Relaxed structures from a DFT study of an adlayer of CHC on Ir(111)

They can include metastable forms and reference structures, such as a clean host or a free molecule. Learned potentials proposed many of the starting structures, and made any amorphous part.

A slab (C14H7Ir96), relaxed in rev-vdW-DF2 with the first 64 atoms held:
117
Lattice="10.9144 0 0 -5.4572 9.4522 0 0 0 30" pbc="T T F"
Ir 1.364 0.788 6
Ir 4.093 0.788 6
Ir 6.822 0.788 6
Ir 9.55 0.788 6
Ir 0 3.151 6
Ir 2.729 3.151 6
Ir 5.457 3.151 6
Ir 8.186 3.151 6
Ir -1.364 5.514 6
Ir 1.364 5.514 6
Ir 4.093 5.514 6
Ir 6.822 5.514 6
Ir -2.729 7.877 6
Ir 0 7.877 6
Ir 2.729 7.877 6
Ir 5.457 7.877 6
Ir 0 0 8.228
Ir 2.729 0 8.228
Ir 5.457 0 8.228
Ir 8.186 0 8.228
Ir -1.364 2.363 8.228
Ir 1.364 2.363 8.228
Ir 4.093 2.363 8.228
Ir 6.822 2.363 8.228
Ir -2.729 4.726 8.228
Ir 0 4.726 8.228
Ir 2.729 4.726 8.228
Ir 5.457 4.726 8.228
Ir -4.093 7.089 8.228
Ir -1.364 7.089 8.228
Ir 1.364 7.089 8.228
Ir 4.093 7.089 8.228
Ir 0 1.575 10.456
Ir 2.729 1.575 10.456
Ir 5.457 1.575 10.456
Ir 8.186 1.575 10.456
Ir -1.364 3.938 10.456
Ir 1.364 3.938 10.456
Ir 4.093 3.938 10.456
Ir 6.822 3.938 10.456
Ir -2.729 6.301 10.456
Ir 0 6.301 10.456
Ir 2.729 6.301 10.456
Ir 5.457 6.301 10.456
Ir -4.093 8.665 10.456
Ir -1.364 8.665 10.456
Ir 1.364 8.665 10.456
Ir 4.093 8.665 10.456
Ir 1.364 0.788 12.684
Ir 4.093 0.788 12.684
Ir 6.822 0.788 12.684
Ir 9.55 0.788 12.684
Ir 0 3.151 12.684
Ir 2.729 3.151 12.684
Ir 5.457 3.151 12.684
Ir 8.186 3.151 12.684
Ir -1.364 5.514 12.684
Ir 1.364 5.514 12.684
Ir 4.093 5.514 12.684
Ir 6.822 5.514 12.684
Ir -2.729 7.877 12.684
Ir 0 7.877 12.684
Ir 2.729 7.877 12.684
Ir 5.457 7.877 12.684
Ir 0.005 0.014 14.916
Ir 2.734 0.011 14.867
Ir 5.462 0 14.859
Ir 8.183 0.002 14.883
Ir 4.083 2.349 14.872
Ir 1.379 2.358 14.892
Ir 6.825 2.379 14.906
Ir -0.025 4.719 14.94
Ir 2.726 4.721 14.907
Ir 5.459 4.733 14.921
Ir 8.169 4.733 14.9
Ir -1.38 7.078 14.898
Ir 1.362 7.093 14.88
Ir 4.091 7.093 14.91
Ir 6.814 7.075 14.916
Ir -1.36 2.373 14.953
Ir 5.445 1.554 17.02
Ir -1.357 8.673 17.012
Ir 8.154 1.57 17.145
Ir 1.36 3.972 17.128
Ir 4.083 3.953 17.105
Ir 2.763 6.249 17.126
Ir -0.019 6.339 17.139
Ir -4.119 8.617 17.102
Ir 4.158 8.661 17.126
Ir 0.078 1.545 17.162
Ir -1.352 3.92 17.183
Ir 5.385 6.33 17.246
Ir -2.745 6.375 17.341
Ir 6.723 3.895 17.354
Ir 1.275 8.715 17.486
Ir 2.806 1.48 18.231
C 8.143 4.724 18.536
C 4.506 2.413 18.584
C 1.648 6.744 18.574
C -2.547 8.989 18.573
C 3.183 9.396 18.572
C 1.27 2.853 18.676
C 7.534 0.633 18.943
C 5.266 3.554 18.861
C 0.484 7.33 18.942
C -3.185 7.78 18.858
C 0.87 1.642 19.137
C -1.703 4.15 19.134
C 5.156 6.456 19.18
H -3.745 7.48 19.748
H 5.257 4.186 19.754
H 7.079 0.995 19.862
H -0.06 7.54 19.86
H 0.527 1.186 20.063
H -1.244 3.958 20.1
C 4.997 6.545 20.394
H 4.828 6.624 21.448

A slab (C16H8Ir96), relaxed in rev-vdW-DF2 with the first 64 atoms held:
120
Lattice="10.9144 0 0 -5.4572 9.4522 0 0 0 30" pbc="T T F"
Ir 1.364 0.788 6
Ir 4.093 0.788 6
Ir 6.822 0.788 6
Ir 9.55 0.788 6
Ir 0 3.151 6
Ir 2.729 3.151 6
Ir 5.457 3.151 6
Ir 8.186 3.151 6
Ir -1.364 5.514 6
Ir 1.364 5.514 6
Ir 4.093 5.514 6
Ir 6.822 5.514 6
Ir -2.729 7.877 6
Ir 0 7.877 6
Ir 2.729 7.877 6
Ir 5.457 7.877 6
Ir 0 0 8.228
Ir 2.729 0 8.228
Ir 5.457 0 8.228
Ir 8.186 0 8.228
Ir -1.364 2.363 8.228
Ir 1.364 2.363 8.228
Ir 4.093 2.363 8.228
Ir 6.822 2.363 8.228
Ir -2.729 4.726 8.228
Ir 0 4.726 8.228
Ir 2.729 4.726 8.228
Ir 5.457 4.726 8.228
Ir -4.093 7.089 8.228
Ir -1.364 7.089 8.228
Ir 1.364 7.089 8.228
Ir 4.093 7.089 8.228
Ir 0 1.575 10.456
Ir 2.729 1.575 10.456
Ir 5.457 1.575 10.456
Ir 8.186 1.575 10.456
Ir -1.364 3.938 10.456
Ir 1.364 3.938 10.456
Ir 4.093 3.938 10.456
Ir 6.822 3.938 10.456
Ir -2.729 6.301 10.456
Ir 0 6.301 10.456
Ir 2.729 6.301 10.456
Ir 5.457 6.301 10.456
Ir -4.093 8.665 10.456
Ir -1.364 8.665 10.456
Ir 1.364 8.665 10.456
Ir 4.093 8.665 10.456
Ir 1.364 0.788 12.684
Ir 4.093 0.788 12.684
Ir 6.822 0.788 12.684
Ir 9.55 0.788 12.684
Ir 0 3.151 12.684
Ir 2.729 3.151 12.684
Ir 5.457 3.151 12.684
Ir 8.186 3.151 12.684
Ir -1.364 5.514 12.684
Ir 1.364 5.514 12.684
Ir 4.093 5.514 12.684
Ir 6.822 5.514 12.684
Ir -2.729 7.877 12.684
Ir 0 7.877 12.684
Ir 2.729 7.877 12.684
Ir 5.457 7.877 12.684
Ir 1.347 2.338 14.903
Ir 4.1 2.343 14.92
Ir 6.804 2.338 14.903
Ir 9.557 2.343 14.921
Ir -2.724 4.722 14.877
Ir 0.019 4.712 14.904
Ir 2.733 4.722 14.877
Ir 5.476 4.712 14.904
Ir -1.357 7.069 14.921
Ir 1.347 7.064 14.903
Ir 4.1 7.069 14.92
Ir 6.804 7.064 14.903
Ir -5.438 9.438 14.904
Ir -2.724 9.448 14.877
Ir 0.02 9.438 14.904
Ir 2.733 9.448 14.877
Ir -1.323 3.961 17.094
Ir 1.4 4 17.102
Ir 4.135 3.959 17.094
Ir 6.857 4 17.103
Ir -4.057 8.726 17.104
Ir -1.324 8.686 17.093
Ir 1.4 8.726 17.104
Ir 4.134 8.686 17.093
Ir 2.805 1.619 17.195
Ir 8.262 1.619 17.194
Ir -2.653 6.345 17.195
Ir 2.805 6.345 17.195
Ir 0.059 1.614 17.608
Ir 5.517 1.614 17.61
Ir 0.059 6.34 17.61
Ir 5.516 6.34 17.607
C 1.625 2.552 18.545
C 7.082 2.553 18.546
C -3.834 7.278 18.545
C 1.624 7.279 18.546
C 3.963 0.693 18.57
C 9.419 0.694 18.57
C -1.495 5.419 18.571
C 3.962 5.419 18.569
C 2.049 3.782 19.177
C 7.507 3.782 19.178
C -1.93 4.188 19.185
C 3.527 4.189 19.185
C -3.408 8.508 19.178
C 2.05 8.508 19.179
C -1.929 8.914 19.184
C 3.527 8.914 19.184
H -1.272 3.671 19.896
H 4.183 3.673 19.898
H 1.386 4.279 19.897
H 6.843 4.28 19.897
H -1.269 8.395 19.89
H 4.187 8.398 19.893
H -4.071 9.006 19.896
H 1.387 9.006 19.898

A slab (C16H8Ir96), relaxed in rev-vdW-DF2 with the first 64 atoms held:
120
Lattice="10.9144 0 0 -5.4572 9.4522 0 0 0 30" pbc="T T F"
Ir 1.364 0.788 6
Ir 4.093 0.788 6
Ir 6.822 0.788 6
Ir 9.55 0.788 6
Ir 0 3.151 6
Ir 2.729 3.151 6
Ir 5.457 3.151 6
Ir 8.186 3.151 6
Ir -1.364 5.514 6
Ir 1.364 5.514 6
Ir 4.093 5.514 6
Ir 6.822 5.514 6
Ir -2.729 7.877 6
Ir 0 7.877 6
Ir 2.729 7.877 6
Ir 5.457 7.877 6
Ir 0 0 8.228
Ir 2.729 0 8.228
Ir 5.457 0 8.228
Ir 8.186 0 8.228
Ir -1.364 2.363 8.228
Ir 1.364 2.363 8.228
Ir 4.093 2.363 8.228
Ir 6.822 2.363 8.228
Ir -2.729 4.726 8.228
Ir 0 4.726 8.228
Ir 2.729 4.726 8.228
Ir 5.457 4.726 8.228
Ir -4.093 7.089 8.228
Ir -1.364 7.089 8.228
Ir 1.364 7.089 8.228
Ir 4.093 7.089 8.228
Ir 0 1.575 10.456
Ir 2.729 1.575 10.456
Ir 5.457 1.575 10.456
Ir 8.186 1.575 10.456
Ir -1.364 3.938 10.456
Ir 1.364 3.938 10.456
Ir 4.093 3.938 10.456
Ir 6.822 3.938 10.456
Ir -2.729 6.301 10.456
Ir 0 6.301 10.456
Ir 2.729 6.301 10.456
Ir 5.457 6.301 10.456
Ir -4.093 8.665 10.456
Ir -1.364 8.665 10.456
Ir 1.364 8.665 10.456
Ir 4.093 8.665 10.456
Ir 1.364 0.788 12.684
Ir 4.093 0.788 12.684
Ir 6.822 0.788 12.684
Ir 9.55 0.788 12.684
Ir 0 3.151 12.684
Ir 2.729 3.151 12.684
Ir 5.457 3.151 12.684
Ir 8.186 3.151 12.684
Ir -1.364 5.514 12.684
Ir 1.364 5.514 12.684
Ir 4.093 5.514 12.684
Ir 6.822 5.514 12.684
Ir -2.729 7.877 12.684
Ir 0 7.877 12.684
Ir 2.729 7.877 12.684
Ir 5.457 7.877 12.684
Ir 0.027 0.012 14.935
Ir 2.744 0.014 14.91
Ir 5.468 0.004 14.869
Ir -1.354 2.367 14.869
Ir 1.391 2.357 14.911
Ir 4.12 2.376 14.935
Ir 6.837 2.377 14.91
Ir -2.701 4.738 14.935
Ir 0.016 4.74 14.91
Ir 2.739 4.73 14.869
Ir 5.484 4.72 14.911
Ir -4.082 7.093 14.869
Ir -1.337 7.083 14.911
Ir 1.391 7.101 14.935
Ir 4.109 7.103 14.91
Ir 2.756 9.446 14.911
Ir 8.21 1.576 17.093
Ir 1.389 3.939 17.093
Ir 5.482 6.302 17.093
Ir -1.34 8.665 17.093
Ir 0.076 1.583 17.155
Ir 2.754 1.576 17.187
Ir 5.51 1.611 17.151
Ir 4.169 3.947 17.155
Ir 6.847 3.939 17.187
Ir -1.312 3.974 17.151
Ir -2.652 6.309 17.155
Ir 0.025 6.302 17.187
Ir 2.781 6.338 17.151
Ir -4.04 8.7 17.151
Ir 1.44 8.673 17.155
Ir 4.118 8.665 17.187
C 9.37 2.242 18.469
C 2.548 4.605 18.469
C 6.641 6.968 18.469
C -0.18 9.331 18.469
C 6.393 0.524 18.846
C -0.427 2.882 18.846
C 3.664 5.249 18.846
C -3.155 7.608 18.846
C 2.794 1.593 19.138
C 6.889 3.95 19.137
C 0.063 6.318 19.138
C 4.161 8.676 19.138
H 6.92 0.835 19.742
H 0.102 3.192 19.743
H 4.192 5.559 19.743
H -2.627 7.917 19.743
C 2.816 1.608 20.364
C 6.917 3.954 20.364
C 0.084 6.332 20.364
C 4.189 8.681 20.364
H 2.841 1.625 21.435
H 6.946 3.963 21.435
H 0.107 6.347 21.435
H 4.218 8.69 21.435

A slab (C16H8Ir96), relaxed in rev-vdW-DF2 with the first 64 atoms held:
120
Lattice="10.9144 0 0 -5.4572 9.4522 0 0 0 30" pbc="T T F"
Ir 1.364 0.788 6
Ir 4.093 0.788 6
Ir 6.822 0.788 6
Ir 9.55 0.788 6
Ir 0 3.151 6
Ir 2.729 3.151 6
Ir 5.457 3.151 6
Ir 8.186 3.151 6
Ir -1.364 5.514 6
Ir 1.364 5.514 6
Ir 4.093 5.514 6
Ir 6.822 5.514 6
Ir -2.729 7.877 6
Ir 0 7.877 6
Ir 2.729 7.877 6
Ir 5.457 7.877 6
Ir 0 0 8.228
Ir 2.729 0 8.228
Ir 5.457 0 8.228
Ir 8.186 0 8.228
Ir -1.364 2.363 8.228
Ir 1.364 2.363 8.228
Ir 4.093 2.363 8.228
Ir 6.822 2.363 8.228
Ir -2.729 4.726 8.228
Ir 0 4.726 8.228
Ir 2.729 4.726 8.228
Ir 5.457 4.726 8.228
Ir -4.093 7.089 8.228
Ir -1.364 7.089 8.228
Ir 1.364 7.089 8.228
Ir 4.093 7.089 8.228
Ir 0 1.575 10.456
Ir 2.729 1.575 10.456
Ir 5.457 1.575 10.456
Ir 8.186 1.575 10.456
Ir -1.364 3.938 10.456
Ir 1.364 3.938 10.456
Ir 4.093 3.938 10.456
Ir 6.822 3.938 10.456
Ir -2.729 6.301 10.456
Ir 0 6.301 10.456
Ir 2.729 6.301 10.456
Ir 5.457 6.301 10.456
Ir -4.093 8.665 10.456
Ir -1.364 8.665 10.456
Ir 1.364 8.665 10.456
Ir 4.093 8.665 10.456
Ir 1.364 0.788 12.684
Ir 4.093 0.788 12.684
Ir 6.822 0.788 12.684
Ir 9.55 0.788 12.684
Ir 0 3.151 12.684
Ir 2.729 3.151 12.684
Ir 5.457 3.151 12.684
Ir 8.186 3.151 12.684
Ir -1.364 5.514 12.684
Ir 1.364 5.514 12.684
Ir 4.093 5.514 12.684
Ir 6.822 5.514 12.684
Ir -2.729 7.877 12.684
Ir 0 7.877 12.684
Ir 2.729 7.877 12.684
Ir 5.457 7.877 12.684
Ir 2.729 0.011 14.896
Ir 5.474 0.009 14.873
Ir 4.086 2.347 14.883
Ir 1.383 2.365 14.852
Ir 6.836 2.369 14.896
Ir 9.544 2.369 14.894
Ir -2.719 4.745 14.925
Ir -0.013 4.716 14.901
Ir 2.777 4.725 14.898
Ir -1.393 7.094 14.891
Ir 1.37 7.084 14.861
Ir 6.808 7.095 14.948
Ir -5.441 9.446 14.922
Ir 2.734 9.434 14.892
Ir 5.462 4.743 14.971
Ir 4.105 7.074 14.951
Ir -0.001 1.636 17.049
Ir 1.388 3.938 17.03
Ir -1.323 8.699 17.016
Ir 5.527 1.545 17.098
Ir 8.186 1.659 17.137
Ir 4.044 3.827 17.141
Ir 6.816 3.897 17.093
Ir 0.013 6.29 17.076
Ir 2.753 6.192 17.215
Ir 1.298 8.642 17.202
Ir 4.037 8.772 17.195
Ir -4.057 8.787 17.282
Ir -1.257 3.956 17.436
Ir 5.407 6.048 17.461
Ir -2.629 6.384 17.457
Ir 2.746 1.577 18.296
C 5.348 7.73 18.336
C 8.094 0.058 18.473
C 1.23 7.04 18.492
C 1.106 2.661 18.575
C 7.831 4.427 18.606
C 4.712 2.255 18.676
C -2.418 9.112 18.662
C 5.391 8.971 18.831
C -0.261 2.753 18.855
C -2.959 7.841 18.906
C -2.003 5.139 19.02
C 7.998 1.215 19.134
C 2.242 6.424 19.134
C 3.835 3.158 19.164
C 5.471 5.62 19.389
H -0.799 2.398 19.743
H 10.814 0.061 19.771
H -3.486 7.531 19.822
H 7.59 1.673 20.03
H -1.54 5.394 19.97
H 3.649 3.734 20.062
H 2.648 6.208 20.12
C 5.536 5.487 20.606
H 5.609 5.282 21.654

A slab (C16H8Ir96), relaxed in rev-vdW-DF2 with the first 64 atoms held:
120
Lattice="10.9144 0 0 -5.4572 9.4522 0 0 0 30" pbc="T T F"
Ir 1.364 0.788 6
Ir 4.093 0.788 6
Ir 6.822 0.788 6
Ir 9.55 0.788 6
Ir 0 3.151 6
Ir 2.729 3.151 6
Ir 5.457 3.151 6
Ir 8.186 3.151 6
Ir -1.364 5.514 6
Ir 1.364 5.514 6
Ir 4.093 5.514 6
Ir 6.822 5.514 6
Ir -2.729 7.877 6
Ir 0 7.877 6
Ir 2.729 7.877 6
Ir 5.457 7.877 6
Ir 0 0 8.228
Ir 2.729 0 8.228
Ir 5.457 0 8.228
Ir 8.186 0 8.228
Ir -1.364 2.363 8.228
Ir 1.364 2.363 8.228
Ir 4.093 2.363 8.228
Ir 6.822 2.363 8.228
Ir -2.729 4.726 8.228
Ir 0 4.726 8.228
Ir 2.729 4.726 8.228
Ir 5.457 4.726 8.228
Ir -4.093 7.089 8.228
Ir -1.364 7.089 8.228
Ir 1.364 7.089 8.228
Ir 4.093 7.089 8.228
Ir 0 1.575 10.456
Ir 2.729 1.575 10.456
Ir 5.457 1.575 10.456
Ir 8.186 1.575 10.456
Ir -1.364 3.938 10.456
Ir 1.364 3.938 10.456
Ir 4.093 3.938 10.456
Ir 6.822 3.938 10.456
Ir -2.729 6.301 10.456
Ir 0 6.301 10.456
Ir 2.729 6.301 10.456
Ir 5.457 6.301 10.456
Ir -4.093 8.665 10.456
Ir -1.364 8.665 10.456
Ir 1.364 8.665 10.456
Ir 4.093 8.665 10.456
Ir 1.364 0.788 12.684
Ir 4.093 0.788 12.684
Ir 6.822 0.788 12.684
Ir 9.55 0.788 12.684
Ir 0 3.151 12.684
Ir 2.729 3.151 12.684
Ir 5.457 3.151 12.684
Ir 8.186 3.151 12.684
Ir -1.364 5.514 12.684
Ir 1.364 5.514 12.684
Ir 4.093 5.514 12.684
Ir 6.822 5.514 12.684
Ir -2.729 7.877 12.684
Ir 0 7.877 12.684
Ir 2.729 7.877 12.684
Ir 5.457 7.877 12.684
Ir 0.021 9.429 14.829
Ir 0.014 0.02 14.885
Ir 2.729 0.008 14.894
Ir 4.078 2.339 14.873
Ir -1.361 2.375 14.934
Ir 1.379 2.358 14.896
Ir 6.832 2.362 14.874
Ir -0.011 4.74 14.899
Ir 2.732 4.735 14.934
Ir 5.446 4.746 14.936
Ir 8.155 4.743 14.894
Ir -1.373 7.097 14.899
Ir 1.357 7.085 14.92
Ir 4.095 7.064 14.946
Ir 2.728 9.431 14.88
Ir 6.815 7.09 14.961
Ir 5.462 1.517 17.018
Ir -1.322 8.689 17.018
Ir 4.1 8.798 17.028
Ir 3.972 3.77 17.125
Ir 6.747 3.849 17.127
Ir 1.336 3.913 17.105
Ir -1.516 3.958 17.11
Ir 8.197 1.622 17.195
Ir -0.012 1.678 17.216
Ir 2.81 6.208 17.213
Ir 0.039 6.335 17.231
Ir 1.39 8.722 17.289
Ir -4.05 8.816 17.276
Ir -2.896 6.336 17.406
Ir 5.37 5.954 17.773
C 5.287 7.79 18.291
Ir 3.135 1.425 18.413
C 5.458 2.958 18.411
C -1.21 5.592 18.48
C 1.411 7.082 18.486
C 1.495 2.296 18.707
C -2.34 8.945 18.726
C 7.393 0.416 18.78
C 0.4 3.08 18.813
C 5.293 9.063 18.764
C -2.282 4.902 18.903
C -3.091 7.779 18.899
C 2.42 6.474 19.146
C 4.277 2.92 19.17
C 8.002 1.366 19.37
H 10.731 0.102 19.735
H -0.165 3.474 19.656
C 5.516 5.618 19.663
H 8.114 4.593 19.807
H -3.648 7.5 19.803
H 4.061 3.529 20.05
H 2.873 6.311 20.12
H 8.287 1.94 20.237
C 5.651 5.506 20.878
H 5.736 5.352 21.934

A slab (C18H9Ir96), relaxed in rev-vdW-DF2 with the first 64 atoms held:
123
Lattice="10.9144 0 0 -5.4572 9.4522 0 0 0 30" pbc="T T F"
Ir 1.364 0.788 6
Ir 4.093 0.788 6
Ir 6.822 0.788 6
Ir 9.55 0.788 6
Ir 0 3.151 6
Ir 2.729 3.151 6
Ir 5.457 3.151 6
Ir 8.186 3.151 6
Ir -1.364 5.514 6
Ir 1.364 5.514 6
Ir 4.093 5.514 6
Ir 6.822 5.514 6
Ir -2.729 7.877 6
Ir 0 7.877 6
Ir 2.729 7.877 6
Ir 5.457 7.877 6
Ir 0 0 8.228
Ir 2.729 0 8.228
Ir 5.457 0 8.228
Ir 8.186 0 8.228
Ir -1.364 2.363 8.228
Ir 1.364 2.363 8.228
Ir 4.093 2.363 8.228
Ir 6.822 2.363 8.228
Ir -2.729 4.726 8.228
Ir 0 4.726 8.228
Ir 2.729 4.726 8.228
Ir 5.457 4.726 8.228
Ir -4.093 7.089 8.228
Ir -1.364 7.089 8.228
Ir 1.364 7.089 8.228
Ir 4.093 7.089 8.228
Ir 0 1.575 10.456
Ir 2.729 1.575 10.456
Ir 5.457 1.575 10.456
Ir 8.186 1.575 10.456
Ir -1.364 3.938 10.456
Ir 1.364 3.938 10.456
Ir 4.093 3.938 10.456
Ir 6.822 3.938 10.456
Ir -2.729 6.301 10.456
Ir 0 6.301 10.456
Ir 2.729 6.301 10.456
Ir 5.457 6.301 10.456
Ir -4.093 8.665 10.456
Ir -1.364 8.665 10.456
Ir 1.364 8.665 10.456
Ir 4.093 8.665 10.456
Ir 1.364 0.788 12.684
Ir 4.093 0.788 12.684
Ir 6.822 0.788 12.684
Ir 9.55 0.788 12.684
Ir 0 3.151 12.684
Ir 2.729 3.151 12.684
Ir 5.457 3.151 12.684
Ir 8.186 3.151 12.684
Ir -1.364 5.514 12.684
Ir 1.364 5.514 12.684
Ir 4.093 5.514 12.684
Ir 6.822 5.514 12.684
Ir -2.729 7.877 12.684
Ir 0 7.877 12.684
Ir 2.729 7.877 12.684
Ir 5.457 7.877 12.684
Ir 10.894 0.015 14.914
Ir 1.369 2.349 14.929
Ir 6.852 2.35 14.895
Ir 4.106 2.352 14.936
Ir 9.539 2.369 14.948
Ir -2.711 4.748 14.89
Ir 0.01 4.727 14.892
Ir 2.733 4.701 14.898
Ir 5.468 4.704 14.932
Ir -4.086 7.108 14.866
Ir -1.352 7.092 14.893
Ir 1.348 7.062 14.859
Ir 4.112 7.063 14.888
Ir -0.003 9.436 14.851
Ir 2.732 9.445 14.905
Ir -2.741 9.445 14.958
Ir 5.551 1.606 17.06
Ir 1.445 3.919 17.086
Ir 6.893 3.962 17.103
Ir 2.816 6.222 17.08
Ir 5.471 6.208 17.149
Ir -2.701 6.391 17.127
Ir 1.349 8.541 17.085
Ir 2.805 1.55 17.227
Ir 4.127 3.901 17.219
Ir -1.358 4.102 17.226
Ir 4.017 8.571 17.157
Ir -1.342 8.7 17.206
Ir -0.058 1.689 17.299
Ir -4.139 8.768 17.299
C 5.569 0.049 18.359
Ir 8.141 1.071 18.432
C 10.71 0.015 18.456
C 8.117 2.957 18.527
Ir 0.355 6.126 18.484
C -4.112 7.191 18.486
C -1.454 7.213 18.551
C 1.894 7.324 18.632
C 0.074 4.204 18.655
C 0.679 2.968 18.827
C 8.125 4.269 18.808
C 3.265 7.461 18.803
C 6.21 1.03 19.129
C 6 6.354 19.126
C 2.914 1.17 19.151
C 4.082 3.992 19.168
C 9.974 0.896 19.278
H 1.31 2.61 19.644
H -2.775 4.898 19.694
H 3.869 7.145 19.659
C -0.971 6.886 19.752
H 5.766 1.619 19.937
H 5.769 5.775 20.014
H -0.576 1.368 20.195
C 2.94 0.884 20.344
C 4.029 4.088 20.391
H -1.153 6.98 20.82
H 2.997 0.685 21.394
H 3.925 4.097 21.457

A slab (C18H9Ir96), relaxed in rev-vdW-DF2 with the first 64 atoms held:
123
Lattice="10.9144 0 0 -5.4572 9.4522 0 0 0 30" pbc="T T F"
Ir 1.364 0.788 6
Ir 4.093 0.788 6
Ir 6.822 0.788 6
Ir 9.55 0.788 6
Ir 0 3.151 6
Ir 2.729 3.151 6
Ir 5.457 3.151 6
Ir 8.186 3.151 6
Ir -1.364 5.514 6
Ir 1.364 5.514 6
Ir 4.093 5.514 6
Ir 6.822 5.514 6
Ir -2.729 7.877 6
Ir 0 7.877 6
Ir 2.729 7.877 6
Ir 5.457 7.877 6
Ir 0 0 8.228
Ir 2.729 0 8.228
Ir 5.457 0 8.228
Ir 8.186 0 8.228
Ir -1.364 2.363 8.228
Ir 1.364 2.363 8.228
Ir 4.093 2.363 8.228
Ir 6.822 2.363 8.228
Ir -2.729 4.726 8.228
Ir 0 4.726 8.228
Ir 2.729 4.726 8.228
Ir 5.457 4.726 8.228
Ir -4.093 7.089 8.228
Ir -1.364 7.089 8.228
Ir 1.364 7.089 8.228
Ir 4.093 7.089 8.228
Ir 0 1.575 10.456
Ir 2.729 1.575 10.456
Ir 5.457 1.575 10.456
Ir 8.186 1.575 10.456
Ir -1.364 3.938 10.456
Ir 1.364 3.938 10.456
Ir 4.093 3.938 10.456
Ir 6.822 3.938 10.456
Ir -2.729 6.301 10.456
Ir 0 6.301 10.456
Ir 2.729 6.301 10.456
Ir 5.457 6.301 10.456
Ir -4.093 8.665 10.456
Ir -1.364 8.665 10.456
Ir 1.364 8.665 10.456
Ir 4.093 8.665 10.456
Ir 1.364 0.788 12.684
Ir 4.093 0.788 12.684
Ir 6.822 0.788 12.684
Ir 9.55 0.788 12.684
Ir 0 3.151 12.684
Ir 2.729 3.151 12.684
Ir 5.457 3.151 12.684
Ir 8.186 3.151 12.684
Ir -1.364 5.514 12.684
Ir 1.364 5.514 12.684
Ir 4.093 5.514 12.684
Ir 6.822 5.514 12.684
Ir -2.729 7.877 12.684
Ir 0 7.877 12.684
Ir 2.729 7.877 12.684
Ir 5.457 7.877 12.684
Ir -0.014 9.43 14.848
Ir 8.188 0.004 14.91
Ir 10.892 0.016 14.924
Ir 1.375 2.349 14.922
Ir 6.844 2.347 14.884
Ir 4.087 2.35 14.926
Ir 9.543 2.372 14.935
Ir 2.735 4.716 14.895
Ir 5.467 4.72 14.93
Ir -2.709 4.751 14.862
Ir 0.016 4.754 14.859
Ir -4.079 7.101 14.909
Ir -1.361 7.087 14.919
Ir 1.349 7.07 14.858
Ir 4.117 7.064 14.888
Ir -2.748 9.43 14.975
Ir 5.513 1.599 17.043
Ir 1.453 3.923 17.07
Ir 6.845 3.859 17.053
Ir -1.304 4.009 17.075
Ir 2.807 6.252 17.077
Ir 1.357 8.604 17.068
Ir 2.775 1.534 17.225
Ir 4.108 3.904 17.216
Ir 5.45 6.208 17.168
Ir 3.978 8.641 17.171
Ir -0.045 1.702 17.299
Ir -2.707 6.322 17.328
Ir -1.353 8.688 17.254
Ir -4.194 8.764 17.385
C 5.614 0.08 18.368
Ir 8.048 1.641 18.41
C 8.213 4.534 18.389
Ir 0.356 6.152 18.448
C 10.563 0.113 18.501
C 0.043 4.221 18.605
C -1.446 7.238 18.644
C 6.731 7.169 18.559
C 1.881 7.368 18.607
C 0.685 3.01 18.816
C 3.242 7.516 18.797
C 2.878 1.137 19.146
C 6.198 1.128 19.114
C 7.592 3.502 19.125
C 9.831 1.087 19.248
C 4.008 3.981 19.163
C 5.869 6.352 19.155
H 1.305 2.663 19.646
H 3.84 7.217 19.662
C -0.871 6.915 19.805
H 5.681 1.656 19.925
H 6.879 3.664 19.944
H 5.57 5.809 20.047
H -0.687 1.539 20.167
C 2.901 0.864 20.343
C 3.911 4.072 20.384
H -0.953 7.036 20.881
H 2.947 0.666 21.394
H 3.78 4.072 21.447
